Relaxed crystal structures

AgNiCo3O8 (C2/m), relaxed in r2SCAN+U:
{"group": "C2/m", "cell": {"a": 9.827, "b": 5.621, "c": 5.835, "beta": 112.31}, "sites": [["Ag", "2a", 0, 0, 0], ["Ni", "2d", 0, 0.5, 0.5], ["Co", "2c", 0, 0, 0.5], ["Co", "4f", 0.25, 0.25, 0.5], ["O", "4i", 0.2067, 0, 0.6731], ["O", "4i", 0.2956, 0, 0.3293], ["O", "8j", 0.045, 0.2401, 0.3142]]}

CuVSbO6 (Pc), relaxed in r2SCAN+U:
{"group": "Pn", "cell": {"a": 4.598, "b": 4.621, "c": 8.983, "beta": 88.85}, "sites": [["Cu", "2a", 0, 0.2512, 0], ["V", "2a", 0.0115, 0.2546, 0.328], ["Sb", "2a", 0.0067, 0.2378, 0.6665], ["O", "2a", 0.1876, 0.4696, 0.1919], ["O", "2a", 0.7946, 0.0789, 0.1735], ["O", "2a", 0.1831, 0.4446, 0.4948], ["O", "2a", 0.8024, 0.0709, 0.4949], ["O", "2a", 0.1922, 0.4323, 0.8327], ["O", "2a", 0.7755, 0.0222, 0.8211]]}

CuCrSbO6 (P42nm), relaxed in r2SCANh:
{"group": "P4_2nm", "cell": {"a": 4.492, "c": 8.998}, "sites": [["Cu", "2a", 0, 0, 0], ["Cr", "2a", 0, 0, 0.3327], ["Sb", "2a", 0, 0, 0.6655], ["O", "4c", 0.1916, 0.1916, 0.1704], ["O", "4c", 0.1939, 0.1939, 0.495], ["O", "4c", 0.2039, 0.2039, 0.8321]]}
